Relaxed point defects in Th2YSeCuO5 (P4/nmm)

Each is one defect in a periodic cell, named by the atoms that it adds and removes. Nearby atoms may have rearranged, and its site needn't be the most stable one. Unless it was free, the lattice is the bulk crystal's, which may come from another functional.

One interstitial Se atom (Cu10O50Se11Th20Y10, charge -1, atomic moments summing to 0.7 μB), loosely relaxed in r2SCAN:
101
Lattice="7.8714 -3.9357 0 3.9357 7.8714 0 3.9357 0 19.8541" pbc="T T T"
O 6.891 -2.952 0.014
O 4.922 -0.985 0.006
O 8.862 -0.985 0.002
O 2.952 0.986 0.002
O 8.858 2.951 0.007
O 6.89 4.919 0.006
O 4.922 6.888 0.005
Th 0.985 0.985 1.402
Th 4.921 0.979 1.398
Th 8.862 0.985 1.398
Th 4.921 4.917 1.398
Th 8.857 4.922 1.401
O 6.892 -2.949 2.796
O 4.922 -0.984 2.781
O 8.86 -0.985 2.791
O 2.952 0.981 2.791
O 6.892 0.978 2.772
O 10.826 0.984 2.774
O 4.916 2.949 2.771
O 8.864 2.953 2.777
O 6.887 4.926 2.777
O 4.919 6.888 2.792
Th 2.952 -0.983 4.194
Th 6.891 -0.985 4.194
Th 2.952 2.95 4.19
Th 6.89 2.951 4.168
Th 10.827 2.953 4.194
O 4.921 -0.984 5.527
O 6.889 0.995 5.535
O 10.825 0.983 5.519
O 4.933 2.952 5.533
O 8.845 2.951 5.537
O 6.89 4.908 5.536
O 8.857 -0.985 5.585
O 2.952 0.984 5.583
O 10.825 4.92 5.585
O 4.922 6.889 5.586
Y 8.857 -2.952 6.691
Y 4.933 0.987 6.662
Y 8.853 0.998 6.662
Y 4.926 4.904 6.661
Y 8.844 4.917 6.664
Se 6.692 -0.781 8.259
Se 11.029 -0.791 8.252
Se 10.618 2.758 8.259
Se 6.889 2.953 8.323
Se 7.081 6.676 8.264
Cu 8.797 -0.483 9.483
Cu 3.454 1.015 9.467
Cu 12.815 2.461 9.459
Cu 10.332 4.877 9.476
Se 8.859 -2.945 9.6
Cu 6.723 1.063 9.943
Cu 4.916 -0.994 10.028
Cu 10.818 0.971 10.02
Cu 8.772 2.814 9.964
Cu 4.978 3.077 9.964
Cu 6.997 4.839 9.977
Se 8.816 0.881 11.519
Se 4.815 1.018 11.523
Se 8.958 4.88 11.517
Se 4.96 5.023 11.512
Se 8.859 -2.954 12.141
Y 6.891 2.949 13.137
Y 6.909 -1.009 13.189
Y 10.805 -1.004 13.188
Y 10.849 2.97 13.187
Y 6.872 6.909 13.189
O 4.923 -0.986 14.266
O 6.89 0.992 14.254
O 10.827 0.983 14.262
O 8.849 2.948 14.252
O 4.933 2.951 14.254
O 6.891 4.908 14.252
O 10.865 -2.948 14.374
O 8.853 -0.948 14.374
O 12.8 2.913 14.374
O 10.789 4.912 14.373
Th 4.938 0.98 15.663
Th 8.861 0.997 15.661
Th 12.793 0.968 15.661
Th 8.844 4.92 15.661
Th 12.795 4.918 15.695
O 10.829 -2.955 17.099
O 8.86 -0.983 17.097
O 6.9 0.983 17.064
O 10.827 0.982 17.06
O 4.924 2.941 17.064
O 12.793 2.949 17.097
O 8.857 2.959 17.061
O 6.881 4.917 17.061
O 10.824 4.92 17.096
O 8.859 6.886 17.064
Th 6.892 -0.986 18.463
Th 10.825 -0.987 18.463
Th 6.891 2.95 18.458
Th 10.827 2.952 18.462
Th 14.76 2.953 18.463
O 8.855 2.949 19.848
O 6.892 4.916 19.848
O 10.827 0.983 19.852

One interstitial Y atom (Cu10O50Se10Th20Y11, charge +3), loosely relaxed in r2SCAN:
101
Lattice="7.8714 -3.9357 0 3.9357 7.8714 0 3.9357 0 19.8541" pbc="T T T"
O 6.877 -2.957 0.001
O 4.907 -0.987 0.004
O 6.874 0.978 0.001
O 4.907 2.948 0
O 8.844 2.945 0.004
O 2.94 4.915 0.002
O 6.879 4.916 0.007
O 4.909 6.881 -0.001
Th 4.913 4.916 1.35
Th 0.975 0.977 1.356
Th 4.905 0.986 1.353
Th 8.842 0.977 1.351
Th 8.851 4.911 1.351
O 6.879 -2.96 2.777
O 4.911 -0.989 2.779
O 8.846 -0.988 2.775
O 2.944 0.98 2.777
O 6.874 0.987 2.786
O 10.814 0.979 2.779
O 8.841 2.942 2.788
O 4.921 2.953 2.787
O 6.885 4.908 2.789
O 4.913 6.879 2.777
Th 2.959 -1.003 4.098
Th 6.866 -0.975 4.093
Th 6.883 2.949 4.125
Th 10.801 2.934 4.096
Th 2.961 2.958 4.092
O 8.847 -0.966 5.523
O 2.97 0.981 5.527
O 10.794 4.913 5.524
O 4.918 6.857 5.526
O 4.918 -0.99 5.585
O 6.884 0.973 5.575
O 10.819 0.979 5.581
O 4.912 2.948 5.574
O 8.858 2.949 5.582
O 6.886 4.922 5.585
Y 8.843 -2.959 6.383
Y 4.923 0.979 6.565
Y 8.851 0.986 6.561
Y 4.911 4.903 6.57
Y 8.845 4.918 6.577
Se 6.913 2.939 8.232
Se 10.755 -0.976 8.415
Se 11.02 2.987 8.437
Se 6.94 -1.125 8.453
Se 6.946 7.019 8.455
Y 8.943 -2.932 9.477
Cu 8.699 -0.009 9.566
Cu 3.99 1.207 9.585
Cu 5.176 5.945 9.617
Cu 9.945 4.71 9.663
Cu 8.736 2.56 9.793
Cu 5.141 3.389 9.817
Cu 7.361 4.759 9.76
Cu 6.544 1.204 9.896
Cu 5.006 -0.972 10.112
Cu 10.856 1.009 10.073
Se 8.864 1.048 11.626
Se 4.973 0.971 11.663
Se 4.904 4.862 11.653
Se 8.784 4.934 11.652
Se 8.833 -2.953 11.938
Y 6.874 2.95 13.249
Y 6.877 -0.996 13.263
Y 10.802 -0.992 13.262
Y 10.815 2.955 13.259
Y 6.866 6.89 13.261
O 10.831 -2.954 14.323
O 4.905 -0.988 14.287
O 8.842 -0.967 14.325
O 6.88 0.98 14.284
O 10.809 0.981 14.285
O 4.906 2.945 14.286
O 12.778 2.927 14.328
O 8.843 2.953 14.286
O 6.871 4.917 14.289
O 10.79 4.916 14.329
Th 4.911 0.978 15.709
Th 8.842 0.986 15.706
Th 12.776 0.973 15.709
Th 8.839 4.919 15.711
Th 12.778 4.915 15.722
O 10.809 -2.957 17.08
O 8.843 -0.988 17.081
O 6.879 0.98 17.072
O 10.809 0.981 17.073
O 4.907 2.943 17.073
O 12.777 2.948 17.083
O 8.843 2.953 17.073
O 6.87 4.915 17.074
O 10.813 4.915 17.084
O 8.842 6.884 17.071
Th 6.874 -0.989 18.457
Th 10.811 -0.992 18.457
Th 6.875 2.947 18.459
Th 10.811 2.949 18.461
Th 14.748 2.949 18.459
O 12.779 -0.988 19.852
O 6.876 0.98 19.851

One interstitial Y atom (Cu10O50Se10Th20Y11, charge +1), loosely relaxed in r2SCAN:
101
Lattice="7.8714 -3.9357 0 3.9357 7.8714 0 3.9357 0 19.8541" pbc="T T T"
O 2.921 0.982 0.041
Th 8.809 0.97 1.319
Th 4.88 4.916 1.344
Th 8.811 4.922 1.324
Th 0.936 0.978 1.36
Th 4.871 0.995 1.352
O 6.829 -2.954 2.7
O 4.824 -0.976 2.738
O 8.794 -0.978 2.729
O 6.815 0.996 2.711
O 8.775 2.944 2.724
O 4.856 6.874 2.741
O 10.755 0.952 2.761
O 4.844 2.958 2.764
O 6.833 4.94 2.774
O 2.876 0.987 2.954
Th 6.782 -0.949 4.044
Th 10.703 2.917 4.065
Th 6.817 2.954 4.115
Th 2.866 -1.017 4.165
Th 2.876 2.991 4.169
O 6.885 0.976 5.441
O 10.537 4.934 5.369
O 4.808 -0.951 5.531
O 8.747 -0.995 5.456
O 10.742 0.997 5.516
O 4.839 2.95 5.542
O 8.772 2.939 5.524
O 6.776 4.913 5.516
O 4.787 6.901 5.474
O 2.78 0.986 6.241
Y 8.403 -2.938 6.408
Y 5.025 0.987 6.596
Y 8.79 0.988 6.622
Y 4.824 4.948 6.637
Y 8.687 4.886 6.615
Se 7.14 -0.959 8.327
Se 7.027 2.821 8.276
Se 11.032 3.215 8.434
Se 10.902 -0.332 8.497
Y 2.406 0.977 8.549
Se 6.888 6.223 8.528
Cu 4.915 -0.286 9.256
Cu 4.896 2.119 9.267
Cu 10.028 5.199 9.555
Cu 7.209 1.026 9.89
Cu 8.94 2.953 9.885
Cu 9.002 -0.73 10.065
Cu 10.923 1.346 10.222
Cu 12.962 2.784 10.18
Cu 6.949 4.474 10.256
Cu 3.451 0.93 11.005
Se 9.058 -2.885 11.269
Se 8.996 1.084 11.623
Se 5.006 4.825 11.618
Se 8.975 4.898 11.605
Se 5.541 0.954 11.655
Y 6.956 -1.001 13.209
Y 10.913 -0.959 13.197
Y 6.991 2.946 13.201
Y 10.875 2.934 13.168
Y 6.958 6.817 13.193
O 10.897 -2.972 14.232
O 8.94 -1.002 14.246
O 12.86 2.953 14.243
O 4.991 -1.006 14.286
O 6.976 0.96 14.345
O 10.883 0.985 14.295
O 4.99 2.939 14.291
O 8.94 2.942 14.309
O 6.958 4.903 14.304
O 10.903 4.9 14.253
Th 4.967 0.975 15.649
Th 12.849 4.904 15.63
Th 8.904 0.974 15.671
Th 12.837 0.976 15.653
Th 8.913 4.904 15.666
O 10.854 -2.962 17.03
O 8.873 -0.998 17.038
O 4.939 2.946 17.048
O 12.813 2.945 17.032
O 10.861 4.914 17.046
O 6.913 0.977 17.094
O 10.86 0.976 17.057
O 8.875 2.942 17.065
O 6.919 4.909 17.059
O 8.878 6.877 17.051
Th 6.887 -0.987 18.431
Th 10.822 -0.996 18.418
Th 6.887 2.946 18.433
Th 10.825 2.943 18.423
Th 14.764 2.947 18.42
O 10.802 -2.956 19.815
O 8.837 -0.982 19.824
O 12.77 -0.992 19.819
O 10.785 0.976 19.823
O 8.839 2.946 19.836
O 12.774 2.949 19.812
O 6.863 4.917 19.833
O 10.794 4.913 19.831
O 8.84 6.885 19.828

One interstitial Y atom (Cu10O50Se10Th20Y11, charge +2, atomic moments summing to 0.8 μB), loosely relaxed in r2SCAN:
101
Lattice="7.8714 -3.9357 0 3.9357 7.8714 0 3.9357 0 19.8541" pbc="T T T"
O 2.914 0.979 0.032
Th 0.929 0.979 1.344
Th 4.867 0.994 1.337
Th 8.799 0.968 1.306
Th 4.874 4.916 1.327
Th 8.804 4.917 1.309
O 6.825 -2.953 2.697
O 4.823 -0.981 2.732
O 8.789 -0.975 2.724
O 6.806 0.997 2.717
O 8.771 2.943 2.723
O 4.853 6.872 2.729
O 10.75 0.955 2.76
O 4.84 2.96 2.76
O 6.83 4.935 2.773
O 2.872 0.989 2.965
Th 6.779 -0.943 4.035
Th 10.702 2.924 4.045
Th 6.811 2.947 4.104
Th 2.881 3.005 4.14
Th 6.805 6.84 4.126
O 8.76 -0.994 5.449
O 10.533 4.939 5.363
O 4.797 -0.923 5.54
O 6.883 0.977 5.465
O 10.754 1 5.532
O 8.776 2.935 5.527
O 6.777 4.916 5.523
O 4.802 6.909 5.463
O 4.833 2.935 5.552
Y 8.411 -2.94 6.392
O 2.775 0.998 6.407
Y 5.031 0.996 6.631
Y 8.796 0.988 6.605
Y 8.693 4.899 6.593
Y 4.826 4.953 6.622
Se 7.188 -0.974 8.314
Se 7.04 2.884 8.271
Se 11.149 3.198 8.446
Se 11.017 -0.355 8.566
Y 2.382 0.991 8.605
Se 7.058 6.283 8.604
Cu 4.986 -0.306 9.416
Cu 4.949 2.211 9.414
Cu 10.149 5.171 9.582
Cu 7.217 1.023 9.77
Cu 8.96 2.97 9.861
Cu 9.02 -0.71 10.063
Cu 10.949 1.384 10.232
Cu 13.044 2.759 10.225
Cu 6.944 4.478 10.271
Cu 3.409 0.927 11.102
Se 9.027 -2.876 11.283
Se 5.542 0.934 11.561
Se 8.979 1.11 11.575
Se 5.017 4.812 11.635
Se 9.008 4.882 11.583
Y 6.936 -1.023 13.205
Y 10.88 -0.949 13.212
Y 6.978 2.946 13.205
Y 10.854 2.932 13.176
Y 6.931 6.791 13.215
O 10.876 -2.976 14.212
O 8.911 -1.005 14.235
O 12.84 2.944 14.243
O 4.975 -1.011 14.259
O 6.946 0.955 14.292
O 10.859 0.983 14.286
O 4.97 2.928 14.261
O 8.919 2.937 14.298
O 6.945 4.887 14.304
O 10.888 4.895 14.252
Th 4.949 0.969 15.635
Th 12.835 4.898 15.637
Th 8.876 0.97 15.665
Th 12.816 0.964 15.657
Th 8.896 4.903 15.67
O 10.842 -2.966 17.018
O 8.858 -1 17.026
O 10.837 0.971 17.044
O 4.922 2.938 17.031
O 12.798 2.936 17.023
O 10.846 4.908 17.039
O 8.866 6.875 17.035
O 6.896 0.974 17.07
O 8.857 2.939 17.052
O 6.902 4.903 17.051
Th 6.876 -0.992 18.419
Th 10.809 -0.998 18.407
Th 6.868 2.944 18.422
Th 10.812 2.94 18.412
Th 14.753 2.942 18.407
O 10.792 -2.961 19.807
O 8.826 -0.985 19.816
O 12.757 -0.995 19.809
O 10.774 0.975 19.818
O 8.826 2.944 19.825
O 12.765 2.945 19.804
O 6.853 4.914 19.828
O 10.783 4.911 19.823
O 8.83 6.883 19.815

One interstitial Th atom (Cu10O50Se10Th21Y10, charge +4), loosely relaxed in r2SCAN:
101
Lattice="7.8714 -3.9357 0 3.9357 7.8714 0 3.9357 0 19.8541" pbc="T T T"
O 2.931 0.991 0.014
Th 0.951 0.995 1.303
Th 4.894 1.01 1.293
Th 8.819 0.986 1.258
Th 4.906 4.931 1.265
Th 8.84 4.921 1.258
O 6.867 -2.932 2.669
O 4.877 -0.976 2.69
O 8.827 -0.948 2.68
O 6.835 1.018 2.701
O 10.788 0.989 2.702
O 4.89 2.987 2.72
O 8.812 2.953 2.699
O 6.876 4.924 2.719
O 4.898 6.88 2.665
O 2.91 1.008 2.958
Th 2.933 -1.054 4.009
Th 6.825 -0.91 3.989
Th 10.75 2.953 3.983
Th 2.947 3.06 4.036
Th 6.866 2.945 4.071
O 10.575 4.984 5.32
O 8.868 -0.97 5.387
O 4.921 6.95 5.369
O 4.814 -0.832 5.526
O 6.952 0.979 5.479
O 10.843 1.039 5.472
O 4.873 2.893 5.53
O 8.848 2.952 5.501
O 6.858 4.924 5.469
Y 8.518 -2.928 6.226
Y 8.892 1.003 6.538
Y 8.76 4.94 6.529
Y 4.914 4.986 6.517
Y 5.127 1.028 6.653
O 2.828 1.075 6.784
Se 7.325 -1.081 8.239
Se 7.104 2.975 8.251
Se 11.418 3.227 8.344
Se 11.163 -0.235 8.473
Se 7.256 6.426 8.571
Th 10.105 -2.803 8.844
Cu 6.926 0.963 9.413
Cu 10.43 4.964 9.647
Cu 5.003 2.831 9.87
Cu 8.807 2.871 9.969
Cu 12.78 2.646 10.213
Cu 6.913 4.638 10.189
Cu 4.836 -1.004 10.306
Cu 8.21 -0.943 10.448
Cu 10.842 1.037 10.4
Cu 3.285 0.942 11.417
Se 5.474 0.999 11.352
Se 8.866 -3.029 11.523
Se 8.844 1.027 11.54
Se 9.042 4.797 11.531
Se 5.045 4.777 11.653
Y 6.932 2.914 13.231
Y 10.826 2.931 13.218
Y 6.888 -1.019 13.254
Y 10.821 -0.895 13.259
Y 6.872 6.735 13.266
O 10.848 -2.98 14.143
O 4.921 -1.021 14.226
O 4.927 2.926 14.244
O 8.866 -0.992 14.251
O 6.893 0.956 14.273
O 10.831 0.997 14.296
O 8.88 2.93 14.27
O 12.804 2.917 14.26
O 6.918 4.848 14.303
O 10.848 4.891 14.263
Th 4.913 0.97 15.632
Th 12.805 4.899 15.642
Th 8.846 0.977 15.683
Th 12.796 0.96 15.688
Th 8.877 4.893 15.681
O 10.822 -2.961 16.982
O 8.848 -0.997 17.014
O 6.877 0.98 17.046
O 10.821 0.974 17.036
O 4.91 2.935 17.015
O 8.852 2.94 17.034
O 12.79 2.94 17.015
O 6.891 4.906 17.038
O 10.837 4.913 17.025
O 8.855 6.878 17.002
Th 6.876 -0.983 18.399
Th 10.806 -0.991 18.394
Th 6.871 2.947 18.407
Th 10.818 2.949 18.398
Th 14.756 2.949 18.388
O 10.811 -2.952 19.776
O 8.837 -0.971 19.79
O 12.768 -0.983 19.778
O 10.787 0.984 19.8
O 8.838 2.953 19.795
O 12.778 2.954 19.779
O 6.868 4.921 19.794
O 10.806 4.923 19.79
O 8.842 6.898 19.773

One interstitial Th atom (Cu10O50Se10Th21Y10, charge +3, atomic moments summing to 0.8 μB), loosely relaxed in r2SCAN:
101
Lattice="7.8714 -3.9357 0 3.9357 7.8714 0 3.9357 0 19.8541" pbc="T T T"
O 2.938 0.988 0.023
Th 0.951 0.994 1.322
Th 4.897 1.011 1.306
Th 8.827 0.978 1.275
Th 4.911 4.932 1.289
Th 8.845 4.923 1.277
O 6.864 -2.931 2.679
O 4.87 -0.967 2.704
O 8.824 -0.949 2.695
O 6.836 1.024 2.709
O 10.788 0.982 2.72
O 4.884 2.985 2.733
O 8.81 2.951 2.705
O 6.876 4.935 2.739
O 4.897 6.884 2.684
O 2.908 1.011 2.967
Th 6.813 -0.902 4.013
Th 10.739 2.952 4.004
Th 2.932 -1.041 4.05
Th 6.863 2.958 4.097
Th 2.938 3.055 4.08
O 10.533 4.989 5.32
O 8.836 -0.947 5.403
O 4.901 6.945 5.39
O 4.811 -0.828 5.543
O 6.928 0.997 5.488
O 10.829 1.043 5.485
O 4.88 2.921 5.533
O 8.835 2.958 5.514
O 6.862 4.936 5.495
Y 8.484 -2.92 6.234
Y 4.916 4.996 6.536
Y 8.876 1.022 6.573
O 2.832 1.094 6.644
Y 8.755 4.949 6.579
Y 5.099 1.039 6.688
Se 7.187 -0.996 8.222
Se 7.062 2.953 8.25
Se 11.234 3.197 8.341
Se 11.172 -0.223 8.432
Se 7.159 6.478 8.593
Th 9.974 -2.727 8.734
Cu 6.837 1.033 9.568
Cu 10.473 5.002 9.697
Cu 8.934 2.878 9.85
Cu 4.836 2.775 10.026
Cu 12.797 2.664 10.142
Cu 6.918 4.55 10.142
Cu 4.898 -0.995 10.23
Cu 8.098 -0.966 10.438
Cu 10.871 1.062 10.371
Cu 3.283 0.957 11.12
Se 8.858 -3.045 11.521
Se 5.455 0.924 11.521
Se 8.852 1.02 11.485
Se 8.997 4.796 11.529
Se 5.059 4.786 11.626
Y 10.856 -0.96 13.215
Y 6.968 2.911 13.206
Y 10.853 2.919 13.185
Y 6.919 6.79 13.229
Y 6.922 -1.035 13.254
O 10.869 -2.987 14.208
O 4.953 -1.021 14.24
O 8.901 -1.01 14.243
O 4.96 2.913 14.232
O 12.833 2.912 14.24
O 6.936 0.949 14.293
O 10.856 0.969 14.257
O 8.909 2.921 14.261
O 6.944 4.863 14.274
O 10.868 4.874 14.263
Th 4.941 0.966 15.638
Th 12.819 0.954 15.65
Th 12.83 4.887 15.637
Th 8.882 0.964 15.662
Th 8.894 4.887 15.664
O 10.843 -2.967 17.005
O 8.868 -1.005 17.014
O 10.847 0.967 17.025
O 4.931 2.934 17.01
O 8.869 2.933 17.028
O 12.81 2.929 17.008
O 6.908 4.899 17.028
O 10.852 4.906 17.028
O 8.873 6.868 17.009
O 6.903 0.972 17.056
Th 6.891 -0.99 18.406
Th 10.823 -0.998 18.399
Th 6.885 2.942 18.409
Th 10.832 2.943 18.396
Th 14.77 2.945 18.395
O 10.818 -2.956 19.788
O 8.848 -0.974 19.797
O 12.779 -0.987 19.783
O 10.796 0.982 19.803
O 12.788 2.95 19.784
O 8.85 2.952 19.799
O 6.879 4.917 19.801
O 10.815 4.916 19.801
O 8.853 6.893 19.783

O in place of one Y atom (Cu10O51Se10Th20Y9, charge -1), loosely relaxed in r2SCAN:
100
Lattice="7.8714 -3.9357 0 3.9357 7.8714 0 3.9357 0 19.8541" pbc="T T T"
O 6.876 -2.963 0.005
O 4.912 -0.993 0.001
O 4.916 2.947 0.008
O 6.881 4.91 0.004
O 4.913 6.869 0.009
Th 0.985 0.971 1.414
Th 4.911 0.981 1.419
Th 8.836 0.957 1.4
Th 4.916 4.906 1.423
Th 8.848 4.919 1.416
O 8.844 -1.018 2.746
O 6.867 -2.971 2.846
O 4.926 -0.973 2.815
O 2.934 0.966 2.751
O 6.887 0.983 2.828
O 10.798 0.965 2.799
O 8.837 2.935 2.8
O 4.916 2.951 2.837
O 6.899 4.919 2.821
O 4.907 6.855 2.851
Th 10.764 2.889 4.148
Th 3.019 -0.961 4.24
Th 6.958 -0.943 4.241
Th 2.94 2.913 4.3
Th 6.842 2.983 4.276
O 8.868 -0.696 5.439
O 3.28 0.929 5.423
O 5.035 -1.17 5.624
O 6.835 1.032 5.632
O 10.896 1.056 5.62
O 8.84 3.02 5.615
O 4.929 3.012 5.691
O 10.982 4.799 5.707
O 6.793 4.99 5.664
O 4.827 7.031 5.695
O 8.455 -3.371 6.083
Y 8.866 1 6.745
Y 4.929 0.966 6.776
Y 4.872 4.904 6.876
Y 8.798 4.904 6.873
Se 10.826 -0.99 8.346
Se 6.885 -0.947 8.375
Se 10.76 2.934 8.424
Se 6.885 2.967 8.416
Se 6.894 6.877 8.369
Cu 4.92 -0.978 9.878
Cu 8.861 -0.979 9.887
Cu 2.969 0.974 9.893
Cu 6.838 0.96 9.928
Cu 10.786 0.955 9.882
Cu 12.785 2.934 9.888
Cu 4.855 3.015 9.905
Cu 6.937 4.969 9.922
Cu 10.814 4.952 9.887
Cu 8.845 2.897 9.962
Se 8.859 -2.958 11.459
Se 4.897 1.012 11.499
Se 8.833 0.95 11.516
Se 4.927 4.936 11.496
Se 8.873 4.917 11.51
Y 6.885 -0.991 13.098
Y 10.817 -0.993 13.097
Y 6.882 2.947 13.1
Y 10.818 2.946 13.096
Y 6.883 6.881 13.097
O 10.817 -2.958 14.235
O 4.915 -0.989 14.238
O 8.85 -0.994 14.24
O 6.88 0.978 14.234
O 10.818 0.979 14.233
O 4.914 2.948 14.237
O 8.851 2.945 14.24
O 12.786 2.946 14.235
O 6.883 4.914 14.238
O 10.821 4.912 14.236
Th 4.915 0.977 15.619
Th 8.849 0.977 15.619
Th 12.785 0.977 15.619
Th 8.85 4.914 15.62
Th 12.786 4.91 15.619
O 10.817 -2.961 17.042
O 8.848 -0.993 17.041
O 6.883 0.975 17.032
O 10.816 0.975 17.038
O 4.913 2.944 17.032
O 8.851 2.944 17.042
O 12.785 2.943 17.041
O 6.882 4.913 17.039
O 10.817 4.911 17.042
O 8.849 6.879 17.045
Th 6.881 -0.99 18.445
Th 10.816 -0.994 18.441
Th 6.881 2.94 18.44
Th 10.817 2.942 18.444
Th 14.751 2.94 18.447
O 12.781 -0.999 19.827
O 6.883 0.975 19.833
O 10.813 0.973 19.851
O 12.783 2.943 19.85
O 6.881 4.907 19.851

O in place of one Y atom (Cu10O51Se10Th20Y9, charge -5), loosely relaxed in r2SCAN:
100
Lattice="7.8714 -3.9357 0 3.9357 7.8714 0 3.9357 0 19.8541" pbc="T T T"
Th 4.966 0.961 1.487
Th 8.877 1.032 1.489
Th 4.902 4.868 1.484
Th 8.802 4.939 1.484
Th 0.987 0.987 1.627
O 6.759 -2.96 2.677
O 8.837 -0.859 2.678
O 3.079 1.001 2.675
O 4.927 6.758 2.671
O 4.92 -0.984 2.827
O 6.9 1.002 2.824
O 10.822 0.979 2.829
O 4.939 2.94 2.821
O 8.84 2.966 2.823
O 6.874 4.905 2.824
O 8.859 -2.967 4.039
Th 6.982 -1.118 4.323
Th 2.844 -0.83 4.325
Th 2.808 2.852 4.321
Th 6.886 2.955 4.281
Th 10.969 3.058 4.326
O 8.825 -0.7 5.547
O 3.225 1.018 5.56
O 10.542 4.898 5.552
O 4.945 6.609 5.558
O 4.916 -0.978 5.715
O 6.841 1.019 5.67
O 10.821 0.983 5.72
O 8.828 2.912 5.67
O 4.945 2.998 5.668
O 6.93 4.891 5.67
Y 4.95 0.981 6.745
Y 8.86 1.02 6.745
Y 4.911 4.886 6.746
Y 8.82 4.933 6.745
Se 6.899 -0.971 8.459
Se 10.839 -0.996 8.467
Se 6.882 2.953 8.518
Se 10.802 2.965 8.472
Se 6.869 6.876 8.469
Cu 4.92 -0.983 9.903
Cu 8.86 -0.986 9.944
Cu 2.958 0.976 9.943
Cu 10.825 0.983 9.905
Cu 12.776 2.95 9.944
Cu 10.823 4.937 9.943
Cu 6.83 0.95 9.962
Cu 8.877 2.897 9.984
Cu 4.878 3 9.989
Cu 6.947 4.955 9.974
Se 8.858 -2.955 11.554
Se 4.907 0.988 11.579
Se 8.85 0.96 11.575
Se 4.931 4.943 11.577
Se 8.876 4.91 11.578
Y 6.892 -0.99 13.13
Y 10.826 -0.985 13.13
Y 6.894 2.948 13.134
Y 10.828 2.948 13.134
Y 6.89 6.884 13.13
O 10.824 -2.953 14.255
O 4.922 -0.989 14.258
O 8.858 -0.989 14.264
O 6.892 0.979 14.257
O 10.828 0.981 14.262
O 8.859 2.945 14.266
O 4.924 2.952 14.258
O 12.796 2.95 14.266
O 6.891 4.916 14.262
O 10.827 4.915 14.263
Th 4.923 0.98 15.66
Th 8.861 0.975 15.674
Th 12.798 0.982 15.675
Th 8.853 4.917 15.673
Th 12.794 4.921 15.673
O 10.831 -2.955 17.029
O 8.859 -0.988 17.043
O 6.887 0.98 17.027
O 10.831 0.983 17.038
O 4.924 2.944 17.028
O 8.86 2.945 17.038
O 12.793 2.953 17.038
O 6.89 4.915 17.043
O 10.822 4.915 17.037
O 8.858 6.889 17.028
Th 6.872 -0.971 18.519
Th 10.845 -1 18.517
Th 6.873 2.929 18.519
Th 10.827 2.949 18.493
Th 14.776 2.966 18.517
O 10.814 -2.947 19.809
O 8.859 -0.986 19.837
O 12.799 -0.973 19.808
O 6.901 0.974 19.806
O 10.847 0.988 19.83
O 8.863 2.926 19.827
O 12.789 2.971 19.829
O 6.889 4.917 19.839
O 10.801 4.911 19.826
O 8.85 6.876 19.806

O in place of one Cu atom (Cu9O51Se10Th20Y10, charge -1), loosely relaxed in r2SCAN:
100
Lattice="7.8714 -3.9357 0 3.9357 7.8714 0 3.9357 0 19.8541" pbc="T T T"
O 6.874 -2.934 0.002
O 2.942 1.003 0.009
O 6.877 1.003 0.008
O 4.906 2.971 -0.001
O 8.841 2.971 0.001
O 2.939 4.938 0.002
O 6.876 4.938 0.009
Th 0.976 0.999 1.408
Th 4.917 1.005 1.417
Th 8.851 1.004 1.419
Th 4.909 4.935 1.42
Th 8.844 4.941 1.416
O 6.884 -2.928 2.808
O 4.918 -0.963 2.775
O 8.864 -0.968 2.793
O 2.948 1.003 2.82
O 6.891 1.007 2.822
O 10.82 0.999 2.813
O 4.924 2.969 2.811
O 8.849 2.974 2.816
O 6.881 4.936 2.829
O 4.913 6.908 2.786
Th 2.943 -0.964 4.215
Th 6.903 -0.96 4.212
Th 2.971 2.958 4.237
Th 10.806 2.983 4.239
Th 6.898 2.968 4.27
O 4.946 -0.956 5.524
O 8.885 -0.969 5.582
O 6.911 0.99 5.635
O 10.818 1.006 5.594
O 4.934 2.955 5.605
O 8.862 2.983 5.641
O 10.817 4.958 5.627
O 4.894 6.909 5.561
O 2.968 0.964 5.652
O 6.897 4.974 5.651
Y 8.856 -2.927 6.721
Y 8.881 0.992 6.739
Y 4.893 4.916 6.726
Y 4.935 0.917 6.791
Y 8.857 5.062 6.779
O 4.237 -0.916 8.157
Se 7.165 -0.957 8.361
Se 10.921 -0.997 8.373
Se 6.979 3.016 8.394
Se 10.908 2.96 8.42
Se 6.295 6.873 8.519
Cu 10.792 0.891 9.945
Cu 6.971 1.094 9.943
Cu 4.946 2.903 9.916
Cu 9.012 -0.994 9.993
Cu 5.329 -0.864 9.982
Cu 8.943 2.939 9.955
Cu 6.589 4.935 9.983
Cu 10.827 4.968 10.001
Cu 12.461 2.954 10.343
Se 8.721 5.01 11.359
Se 4.938 0.999 11.475
Se 8.874 1.02 11.536
Se 8.816 -2.872 11.565
Se 4.82 4.848 11.609
Y 6.85 -0.961 13.102
Y 10.786 -0.976 13.123
Y 6.839 2.938 13.115
Y 10.787 2.985 13.136
Y 6.856 6.918 13.11
O 4.881 -0.965 14.236
O 8.814 2.977 14.236
O 6.856 4.94 14.233
O 10.797 -2.938 14.252
O 8.827 -0.961 14.257
O 6.866 0.999 14.265
O 10.793 1.004 14.267
O 4.888 2.958 14.26
O 12.76 2.975 14.25
O 10.771 4.944 14.256
Th 4.894 0.998 15.636
Th 8.829 1.002 15.637
Th 12.766 1.001 15.63
Th 8.82 4.941 15.626
Th 12.761 4.943 15.631
O 10.798 -2.934 17.049
O 8.835 -0.966 17.047
O 4.9 2.969 17.049
O 8.834 2.973 17.043
O 12.768 2.972 17.047
O 6.86 4.938 17.046
O 8.831 6.905 17.043
O 6.864 1.001 17.058
O 10.803 1.003 17.057
O 10.8 4.939 17.052
Th 6.871 -0.965 18.451
Th 10.806 -0.966 18.451
Th 6.871 2.969 18.451
Th 10.804 2.971 18.451
Th 14.74 2.97 18.451
O 8.842 -0.965 19.845
O 8.842 6.904 19.845
O 12.778 -0.964 19.85
